Relaxed point defects in In2Se3 (Cm)

Each is one defect in a periodic cell, named by the atoms that it adds and removes. Nearby atoms may have rearranged, and its site needn't be the most stable one. Unless it was free, the lattice is the bulk crystal's, which may come from another functional.

One Se vacancy (In20Se29, charge +2), relaxed in r2SCAN+rVV10:
49
Lattice="-10.4676 1.9692 0.1059 -1.0905 -5.9075 -9.4495 -5.8878 -5.9075 9.5201" pbc="T T T"
In -11.477 -3.861 -9.173
Se -5.802 -6.01 -7.953
Se -9.163 -3.877 -7.976
Se -10.374 -5.796 -5.128
Se -10.388 -2.007 -5.079
Se -7.015 -7.843 -4.99
Se -3.553 -5.8 -5.049
In -11.578 -7.791 -3.889
In -4.672 -7.84 -3.81
In -11.658 -3.915 -3.723
In -8.408 -6.19 -3.42
In -4.56 -3.915 -3.447
In -8.396 -1.663 -3.408
Se -6.205 -5.646 -2.074
Se -6.192 -2.077 -2.006
Se -9.719 -3.915 -1.861
Se -9.847 -7.782 -1.811
Se -13.285 -5.894 -1.79
Se -2.553 -3.931 -1.764
Se -9.801 -0.017 -1.785
Se -6.387 -9.798 -1.7
In -6.845 -3.938 -0.006
In -13.874 -7.872 0.098
In -10.394 -5.934 0.12
In -10.427 -1.996 0.096
In -3.36 -1.955 0.115
In -6.927 0.075 0.118
In -13.838 -3.98 0.15
In -10.4 -9.991 0.312
In -6.915 -8.041 0.278
Se -8.056 -5.937 1.295
Se -4.599 -3.972 1.336
Se -8.089 -1.986 1.291
Se -11.605 -7.942 1.418
Se -15.054 -5.924 1.505
Se -11.568 -3.994 1.468
Se -11.544 0.001 1.497
Se -8.169 -9.884 1.66
Se -12.85 -6.043 4.432
Se -5.866 -5.912 4.392
Se -12.836 -1.926 4.399
Se -9.458 -7.881 4.548
Se -9.345 -3.983 4.45
In -7.059 -7.942 5.628
In -13.957 -3.972 5.598
In -7.047 -3.99 5.73
In -10.615 -5.85 5.869
Se -12.239 -4.019 7.658
Se -8.702 -5.84 7.775

One Se vacancy (In20Se29, charge -2), relaxed in r2SCAN+rVV10:
49
Lattice="-10.4676 1.9692 0.1059 -1.0905 -5.9075 -9.4495 -5.8878 -5.9075 9.5201" pbc="T T T"
In -10.767 -3.961 -8.871
Se -5.86 -5.894 -8.058
Se -7.071 -7.877 -5.067
Se -3.598 -5.933 -5.004
Se -7.131 -3.929 -5.039
Se -10.498 -2.007 -5.046
Se -10.559 -5.899 -4.891
In -4.762 -7.97 -3.728
In -8.192 -5.939 -3.668
In -4.798 -3.955 -3.69
In -11.788 -7.881 -3.553
In -11.709 -3.864 -3.605
In -8.236 -1.953 -3.615
Se -6 -9.786 -1.925
Se -2.484 -3.94 -1.877
Se -13.029 -5.897 -1.756
Se -6.091 -5.836 -1.846
Se -9.591 -3.894 -1.753
Se -6.084 -2.036 -1.847
Se -9.542 0.024 -1.834
Se -9.448 -7.857 -1.707
In -7.048 -0.052 -0.079
In -7.078 -7.875 0.028
In -13.991 -7.818 -0.002
In -10.387 -9.922 0.143
In -10.471 -5.914 0.092
In -13.944 -3.965 0.085
In -6.97 -3.905 0.066
In -10.506 -1.98 0.091
In -3.396 -1.877 0.069
Se -4.611 -3.936 1.309
Se -8.051 -9.933 1.392
Se -11.696 -7.956 1.395
Se -8.166 -5.861 1.423
Se -8.206 -1.97 1.44
Se -11.532 0.048 1.444
Se -15.198 -5.941 1.457
Se -11.666 -3.966 1.462
Se -9.458 -7.931 4.444
Se -5.984 -5.926 4.423
Se -12.965 -2.001 4.439
Se -12.924 -5.899 4.546
Se -9.443 -3.887 4.503
In -10.561 -5.928 5.747
In -7.108 -7.942 5.773
In -7.105 -3.935 5.803
In -14.142 -3.923 5.874
Se -8.617 -5.873 7.649
Se -12.03 -3.864 7.718

One In vacancy (In19Se30, charge -3), relaxed in r2SCAN+rVV10:
49
Lattice="-10.4676 1.9692 0.1059 -1.0905 -5.9075 -9.4495 -5.8878 -5.9075 9.5201" pbc="T T T"
Se -5.76 -5.956 -8.097
Se -9.251 -3.922 -8.055
Se -3.325 -5.959 -5.143
Se -6.943 -8.018 -5.008
Se -6.84 -3.945 -5.043
Se -10.419 -2.147 -4.925
Se -10.452 -5.611 -4.666
In -4.446 -4.02 -3.964
In -4.575 -7.753 -3.845
In -11.56 -7.708 -3.754
In -8.075 -5.96 -3.831
In -8.133 -1.988 -3.802
Se -6.237 -6.005 -1.863
Se -2.799 -3.865 -1.851
Se -6.264 -1.854 -1.85
Se -6.25 -9.899 -1.735
Se -9.74 -7.928 -1.717
Se -13.266 -5.983 -1.68
Se -9.733 0.048 -1.748
Se -9.446 -3.891 -1.593
In -3.483 -5.904 -0.019
In -7.175 -3.928 -0.02
In -3.497 -2.05 0.026
In -0.024 -0.007 0.013
In -10.42 -9.844 0.15
In -6.946 -7.868 0.084
In -10.399 -5.874 0.088
In -10.356 -1.996 0.139
In -6.965 -0.003 0.055
In -13.947 -7.814 0.186
Se -4.82 -3.986 1.29
Se -11.681 -3.938 1.437
Se -11.667 -0.051 1.446
Se -8.148 -9.831 1.476
Se -11.643 -7.851 1.459
Se -15.156 -5.853 1.54
Se -8.154 -5.944 1.479
Se -8.128 -1.905 1.531
Se -9.331 -7.742 4.514
Se -12.845 -5.868 4.477
Se -5.89 -5.912 4.484
Se -9.398 -3.934 4.516
Se -12.847 -1.996 4.532
In -6.954 -8.062 5.653
In -10.627 -5.857 5.941
In -7.121 -4.007 5.863
In -14.052 -3.95 5.881
Se -8.581 -5.834 7.73
Se -12.094 -3.979 7.724

One In vacancy (In19Se30, charge -2, atomic moments summing to 0.6 μB), relaxed in r2SCAN+rVV10:
49
Lattice="-10.4676 1.9692 0.1059 -1.0905 -5.9075 -9.4495 -5.8878 -5.9075 9.5201" pbc="T T T"
Se -5.724 -5.953 -8.066
Se -9.246 -3.925 -8.072
Se -3.33 -5.898 -5.167
Se -6.973 -8.021 -5.003
Se -6.906 -3.941 -4.99
Se -10.406 -5.542 -4.857
Se -10.452 -2.298 -4.931
In -4.488 -3.946 -4.027
In -4.604 -7.682 -3.858
In -8.096 -5.982 -3.754
In -1.161 -2.288 -3.764
In -11.604 -7.565 -3.703
In -8.179 -2.036 -3.608
Se -2.821 -3.826 -1.903
Se -6.268 -9.963 -1.783
Se -6.206 -6.049 -1.843
Se -6.19 -1.866 -1.782
Se -9.715 -0.052 -1.767
Se -9.768 -7.8 -1.744
Se -13.297 -5.951 -1.696
Se -9.387 -3.864 -1.593
In -7.126 -3.911 -0.001
In -3.501 -2.027 0
In -0.008 -0.004 0
In -10.435 -9.841 0.124
In -6.909 -7.865 0.082
In -10.363 -5.906 0.14
In -13.931 -3.966 0.128
In -6.921 -0.003 0.082
In -13.921 -7.845 0.154
In -10.328 -1.985 0.163
Se -4.762 -4.003 1.3
Se -8.15 -9.808 1.428
Se -11.645 -3.956 1.432
Se -11.663 -0.029 1.418
Se -11.64 -7.881 1.472
Se -8.112 -5.927 1.482
Se -8.106 -1.902 1.545
Se -15.132 -5.918 1.552
Se -9.329 -7.694 4.464
Se -5.902 -6.071 4.476
Se -12.925 -5.926 4.535
Se -9.431 -3.812 4.53
Se -12.849 -1.948 4.534
In -7.112 -4.112 5.777
In -10.643 -5.808 5.89
In -14.065 -3.911 5.878
Se -8.61 -5.781 7.696
Se -12.101 -3.988 7.72

One interstitial Se atom (In20Se31, charge -2), relaxed in r2SCAN+rVV10:
51
Lattice="-10.4676 1.9692 0.1059 -1.0905 -5.9075 -9.4495 -5.8878 -5.9075 9.5201" pbc="T T T"
In -11.536 -3.92 -9.288
Se -5.828 -5.752 -7.99
Se -9.207 -3.927 -7.985
Se -3.619 -6.018 -5.137
Se -10.428 -2.046 -5.06
Se -7.055 -7.822 -4.964
Se -10.526 -5.97 -4.978
Se -7.081 -3.908 -4.926
In -11.716 -3.984 -3.798
In -4.72 -4.038 -3.707
In -11.693 -7.934 -3.581
In -4.721 -7.918 -3.608
In -8.238 -5.866 -3.538
In -8.16 -1.93 -3.48
Se -2.544 -4.486 -1.989
Se -2.019 -2.057 -1.857
Se -5.972 -9.865 -1.804
Se -9.495 -7.784 -1.792
Se -5.984 -5.938 -1.768
Se -9.403 -3.924 -1.805
Se -12.98 -5.944 -1.685
Se -5.723 -1.989 -1.709
Se -9.114 -0.03 -1.665
In -7.001 -7.879 0.041
In -10.517 -5.841 0.042
In -7.009 -3.958 -0.003
In -14 -7.88 0.095
In -7.016 -0.022 0.06
In -10.535 -9.691 0.156
In -10.406 -1.901 0.186
In -13.951 -4.03 0.285
In -3.643 -1.93 0.41
Se -8.2 -9.807 1.432
Se -8.198 -5.918 1.39
Se -11.722 -7.756 1.476
Se -15.186 -5.961 1.548
Se -4.72 -4.03 1.455
Se -11.624 -3.89 1.498
Se -8.085 -2.016 1.484
Se -11.643 0.033 1.589
Se -9.678 -7.914 4.315
Se -5.884 -5.838 4.371
Se -9.49 -3.906 4.355
Se -12.919 -5.908 4.588
Se -12.948 -2.014 4.579
In -7.231 -7.894 5.052
In -7.17 -3.904 5.675
In -10.568 -5.87 5.839
In -14.082 -3.965 6.005
Se -8.409 -5.423 7.552
Se -11.763 -3.833 7.767

One interstitial In atom (In21Se30, charge +3), loosely relaxed in r2SCAN+rVV10:
51
Lattice="-10.4676 1.9692 0.1059 -1.0905 -5.9075 -9.4495 -5.8878 -5.9075 9.5201" pbc="T T T"
In -11.396 -3.982 -9.308
Se -5.714 -5.894 -8.005
Se -9.181 -3.933 -7.94
Se -3.422 -5.879 -5.126
Se -6.935 -3.793 -5.133
Se -6.962 -7.928 -5.048
Se -10.484 -5.876 -5.007
Se -10.559 -1.921 -4.756
In -8.105 -5.814 -3.963
In -4.62 -7.864 -3.868
In -11.588 -7.953 -3.81
In -4.671 -3.992 -3.783
In -8.107 -1.892 -3.686
In -11.738 -4.063 -3.529
In -1.265 -1.97 -3.251
Se -6.326 -5.765 -1.977
Se -6.231 -10.013 -1.919
Se -9.786 -7.943 -1.778
Se -2.841 -3.855 -1.799
Se -6.201 -1.9 -1.815
Se -13.361 -5.818 -1.684
Se -9.796 -3.895 -1.738
Se -9.533 -0.033 -1.66
In -7.023 -7.868 -0.433
In -6.8 -3.904 0.043
In -10.565 -9.799 0.126
In -10.48 -5.9 0.076
In -6.922 -0.027 0.145
In -13.872 -7.938 0.189
In -13.846 -3.891 0.229
In -10.351 -2.019 0.22
In -3.425 -1.974 0.167
Se -8.117 -9.761 1.234
Se -8.086 -5.993 1.247
Se -15.311 -5.929 1.295
Se -11.629 -7.802 1.515
Se -11.604 -3.979 1.534
Se -4.637 -3.99 1.483
Se -8.057 -2.064 1.468
Se -11.566 0.002 1.465
In -6.982 -7.922 2.921
Se -9.358 -4.029 4.371
Se -12.839 -5.871 4.474
Se -12.846 -2.003 4.474
Se -9.264 -7.865 4.551
Se -5.961 -6.03 4.592
In -7.157 -3.905 5.772
In -10.568 -5.873 5.852
In -13.996 -3.957 5.853
Se -8.619 -5.918 7.724
Se -12.068 -3.931 7.758

One interstitial In atom (In21Se30, charge +1), loosely relaxed in r2SCAN+rVV10:
51
Lattice="-10.4676 1.9692 0.1059 -1.0905 -5.9075 -9.4495 -5.8878 -5.9075 9.5201" pbc="T T T"
Se -5.726 -5.889 -8.007
Se -9.246 -3.934 -8.004
Se -7.072 -7.866 -5.1
Se -3.5 -5.929 -5.055
Se -7 -3.84 -5.087
Se -10.543 -5.892 -5.002
Se -10.572 -1.907 -4.82
In -4.757 -7.888 -3.756
In -8.179 -5.821 -3.813
In -11.664 -7.936 -3.749
In -4.701 -4.006 -3.704
In -8.108 -1.941 -3.605
In -11.732 -4.018 -3.543
In -1.202 -1.969 -3.286
Se -6.08 -9.902 -1.983
Se -6.091 -5.842 -1.971
Se -9.616 -7.947 -1.825
Se -9.568 -3.931 -1.846
Se -2.591 -3.921 -1.767
Se -5.987 -1.916 -1.807
Se -9.395 0.001 -1.725
Se -13.114 -5.866 -1.627
In -7.098 -7.863 -0.415
In -10.615 -5.897 -0.001
In -6.879 -3.918 0.003
In -10.608 -9.787 0.092
In -10.453 -1.993 0.13
In -3.459 -1.975 0.127
In -6.942 -0.034 0.142
In -13.909 -7.93 0.186
In -13.891 -3.909 0.218
Se -8.185 -5.953 1.233
Se -8.154 -9.78 1.27
Se -15.33 -5.933 1.324
Se -4.677 -3.978 1.445
Se -8.134 -2.042 1.413
Se -11.643 -7.819 1.526
Se -11.614 -3.951 1.513
Se -11.597 0.009 1.472
In -7.077 -7.895 2.902
Se -9.415 -4.024 4.419
Se -6.001 -6.008 4.538
Se -12.876 -5.907 4.512
Se -12.928 -1.987 4.502
Se -9.289 -7.883 4.613
In -7.154 -3.863 5.757
In -10.58 -5.87 5.916
In -14.026 -3.975 5.881
Se -8.402 -5.907 7.769
Se -11.879 -3.912 7.75
In -16.302 -3.976 9.576

Se in place of one In atom (In19Se31, charge +1), loosely relaxed in r2SCAN+rVV10:
50
Lattice="-10.4676 1.9692 0.1059 -1.0905 -5.9075 -9.4495 -5.8878 -5.9075 9.5201" pbc="T T T"
Se -9.214 -3.96 -8.052
Se -5.652 -5.902 -8.008
Se -3.368 -5.915 -5.167
Se -7.026 -7.813 -5.051
Se -10.579 -2.161 -4.962
Se -10.609 -5.748 -4.921
Se -6.993 -3.963 -4.936
In -4.632 -3.928 -3.784
In -4.732 -7.827 -3.689
Se -11.721 -3.943 -3.673
In -8.204 -5.921 -3.559
In -11.775 -7.875 -3.539
In -8.182 -2.006 -3.541
Se -6.306 -9.873 -1.892
Se -2.736 -3.901 -1.912
Se -9.761 -7.723 -1.767
Se -6.119 -5.976 -1.829
Se -9.715 -0.064 -1.818
Se -13.241 -5.851 -1.719
Se -9.428 -3.892 -1.723
Se -6.162 -1.894 -1.726
In -7.004 -3.908 0.038
In -3.453 -1.953 -0.01
In -10.369 -9.855 0.121
In -6.868 -7.883 0.058
In -10.345 -1.962 0.146
In -13.837 -7.91 0.161
In -10.356 -5.938 0.198
In -13.906 -3.959 0.192
In -6.854 -0.022 0.182
Se -4.661 -3.937 1.32
Se -8.087 -9.84 1.383
Se -8.058 -5.926 1.436
Se -11.587 -3.953 1.429
Se -11.623 0.007 1.383
Se -11.587 -7.922 1.488
Se -15.081 -5.991 1.509
Se -8.117 -1.936 1.517
Se -9.383 -7.847 4.398
Se -5.897 -6.036 4.373
Se -12.938 -5.964 4.528
Se -9.422 -3.836 4.472
Se -12.916 -1.906 4.487
In -7.045 -4.006 5.589
In -10.583 -5.893 5.73
In -7.144 -7.935 5.808
In -14.065 -3.91 5.793
Se -8.683 -5.863 7.64
Se -12.12 -3.876 7.678
In -16.274 -3.94 9.595

In in place of one Se atom (In21Se29, charge +1), relaxed in r2SCAN+rVV10:
50
Lattice="-10.4676 1.9692 0.1059 -1.0905 -5.9075 -9.4495 -5.8878 -5.9075 9.5201" pbc="T T T"
Se -5.843 -5.941 -8.04
Se -9.158 -3.944 -8.01
In -6.805 -3.865 -6.146
Se -3.58 -5.778 -5.11
Se -10.437 -2.046 -4.971
Se -7.058 -7.876 -4.927
Se -10.467 -5.886 -4.94
In -4.643 -7.846 -3.894
In -11.734 -7.911 -3.66
In -11.717 -3.948 -3.588
In -4.624 -3.931 -3.468
In -8.37 -6.149 -3.374
In -8.354 -1.72 -3.4
Se -6.142 -5.742 -1.951
Se -13.173 -5.851 -1.864
Se -6.118 -1.989 -1.938
Se -9.526 -3.933 -1.758
Se -2.466 -3.909 -1.841
Se -6.096 -9.911 -1.719
Se -9.587 -7.866 -1.66
Se -9.605 -0.049 -1.66
In -14.075 -7.852 -0.03
In -6.973 -3.936 0.027
In -7.039 -0.012 -0.041
In -6.982 -7.906 0.079
In -3.352 -2.003 0.06
In -6.968 -11.737 0.176
In -10.362 -9.957 0.21
In -10.302 -5.887 0.164
In -13.886 -3.998 0.162
In -10.373 -1.984 0.222
Se -11.719 -7.953 1.331
Se -4.639 -3.968 1.304
Se -15.138 -5.911 1.475
Se -8.052 -5.913 1.472
Se -11.601 -4 1.469
Se -8.064 -1.984 1.455
Se -11.555 0.026 1.521
Se -8.131 -9.817 1.565
Se -12.896 -1.935 4.316
Se -12.952 -6.041 4.408
Se -9.508 -7.894 4.511
Se -5.964 -5.949 4.524
Se -9.414 -3.951 4.48
In -14.006 -3.919 5.632
In -7.129 -7.982 5.774
In -10.656 -5.879 5.811
In -7.14 -3.993 5.89
Se -12.059 -3.925 7.521
Se -8.561 -5.859 7.747

In in place of one Se atom (In21Se29, charge +3), loosely relaxed in r2SCAN+rVV10:
50
Lattice="-10.4676 1.9692 0.1059 -1.0905 -5.9075 -9.4495 -5.8878 -5.9075 9.5201" pbc="T T T"
In -11.539 -3.879 -9.215
Se -5.83 -5.909 -7.981
Se -9.157 -3.893 -8.027
In -6.817 -3.837 -6.079
Se -10.356 -5.825 -5.069
Se -7.009 -7.768 -4.974
Se -3.557 -5.824 -5.04
Se -10.384 -1.997 -5.04
In -11.591 -7.818 -3.861
In -4.66 -7.883 -3.812
In -11.66 -3.92 -3.712
In -4.608 -3.961 -3.442
In -8.364 -1.706 -3.383
In -8.384 -6.125 -3.348
Se -6.215 -5.663 -1.928
Se -6.186 -2.05 -1.93
Se -9.891 -7.788 -1.755
Se -13.284 -5.882 -1.803
Se -2.571 -3.966 -1.765
Se -9.716 -3.927 -1.842
Se -6.396 -9.79 -1.709
Se -9.804 -0.047 -1.722
In -13.92 -7.869 0.001
In -6.961 0.021 0.027
In -10.347 -5.871 0.114
In -6.872 -3.94 0.088
In -3.339 -2.008 0.126
In -10.352 -9.952 0.22
In -6.91 -7.986 0.242
In -13.859 -3.977 0.161
In -10.429 -1.97 0.168
Se -11.661 -7.972 1.401
Se -8.081 -5.952 1.391
Se -4.602 -3.954 1.388
Se -8.09 -1.973 1.359
Se -15.049 -5.95 1.487
Se -11.576 -4.001 1.475
Se -8.158 -9.865 1.619
Se -11.56 0.022 1.562
Se -12.827 -6.088 4.439
Se -5.861 -5.953 4.402
Se -12.82 -1.935 4.368
Se -9.329 -3.999 4.493
Se -9.449 -7.927 4.572
In -13.937 -3.983 5.551
In -7.064 -7.955 5.701
In -6.991 -3.962 5.665
In -10.59 -5.904 5.873
Se -12.267 -4.031 7.628
Se -8.703 -5.941 7.821

In in place of one Se atom (In21Se29, charge -1), loosely relaxed in r2SCAN+rVV10:
50
Lattice="-10.4676 1.9692 0.1059 -1.0905 -5.9075 -9.4495 -5.8878 -5.9075 9.5201" pbc="T T T"
Se -9.164 -3.962 -8.042
Se -10.498 -5.945 -5.103
Se -3.678 -5.906 -5.147
Se -6.955 -4.068 -5.096
Se -10.463 -1.939 -4.872
Se -7.115 -7.783 -4.837
In -7.973 -1.913 -4.114
In -11.866 -4.066 -3.847
In -4.744 -7.892 -3.7
In -11.73 -7.797 -3.657
In -4.713 -3.923 -3.679
In -8.296 -5.792 -3.464
In -9.893 -3.82 -1.866
Se -2.663 -3.802 -1.871
Se -6.406 -2.029 -1.895
Se -6.11 -9.767 -1.78
Se -13.125 -6.055 -1.789
Se -9.528 0.287 -1.797
Se -9.709 -7.822 -1.658
Se -5.884 -5.852 -1.692
In -3.551 -5.95 -0.051
In -6.964 -0.04 -0.016
In -10.461 -9.896 0.06
In -13.968 -7.872 0.098
In -6.896 -7.895 0.093
In -3.329 -2.063 0.068
In -10.282 -1.892 0.14
In -17.355 -9.823 0.212
In -6.779 -3.904 0.176
In -10.441 -6.238 0.424
Se -11.61 -4.071 1.247
Se -4.631 -0.116 1.255
Se -8.16 -9.865 1.417
Se -8.071 -5.897 1.424
Se -15.099 -5.926 1.539
Se -4.53 -3.976 1.486
Se -8.024 -1.98 1.517
Se -11.534 -0.026 1.499
Se -11.752 -8.108 1.594
Se -5.972 -5.895 4.391
Se -12.821 -5.738 4.358
Se -9.456 -7.84 4.485
Se -9.404 -3.833 4.459
Se -12.974 -1.996 4.514
In -7.135 -7.818 5.837
In -10.558 -5.782 5.79
In -7.116 -3.985 5.804
In -14.151 -3.958 5.891
Se -8.444 -5.867 7.598
Se -11.896 -4.041 7.659

In in place of one Se atom (In21Se29, charge -3), relaxed in r2SCAN+rVV10:
50
Lattice="-10.4676 1.9692 0.1059 -1.0905 -5.9075 -9.4495 -5.8878 -5.9075 9.5201" pbc="T T T"
Se -5.792 -5.889 -8.097
Se -9.267 -3.953 -8.047
Se -3.672 -5.915 -5.119
Se -6.949 -3.906 -5.129
Se -7.06 -7.868 -5.027
Se -10.609 -1.959 -4.984
Se -10.538 -5.817 -4.916
In -4.722 -7.916 -3.692
In -8.093 -5.85 -3.669
In -11.912 -3.889 -3.667
In -4.731 -3.908 -3.672
In -11.686 -7.844 -3.586
In -8.223 -2.055 -3.642
Se -2.523 -3.935 -1.885
Se -5.949 -9.798 -1.817
Se -9.436 -8.023 -1.802
Se -12.991 -5.975 -1.811
Se -5.828 -5.911 -1.778
In -9.424 -3.937 -1.816
Se -9.399 0.13 -1.773
Se -5.837 -1.952 -1.738
In -10.502 -9.838 0.033
In -7.012 -7.891 0.029
In -3.523 -5.93 -0.009
In -3.537 -1.944 0.005
In -7.029 -0.019 0.003
In -14.008 -7.872 0.122
In -10.513 -5.859 0.066
In -6.814 -3.969 0.123
In -10.623 -1.988 0.098
Se -8.183 -2.04 1.343
Se -8.192 -9.871 1.388
Se -11.659 -7.851 1.39
Se -8.14 -5.911 1.391
Se -15.172 -5.916 1.492
Se -11.765 -3.983 1.54
Se -4.588 -3.939 1.462
Se -11.675 0.003 1.47
Se -5.972 -5.863 4.445
Se -9.448 -7.855 4.471
Se -9.483 -3.929 4.465
Se -12.938 -2.015 4.531
Se -12.972 -5.952 4.562
In -7.118 -7.852 5.809
In -10.621 -5.902 5.845
In -7.156 -3.914 5.821
In -14.126 -3.969 5.926
Se -8.278 -5.978 7.648
Se -11.801 -3.969 7.692
In -5.92 -5.919 9.465
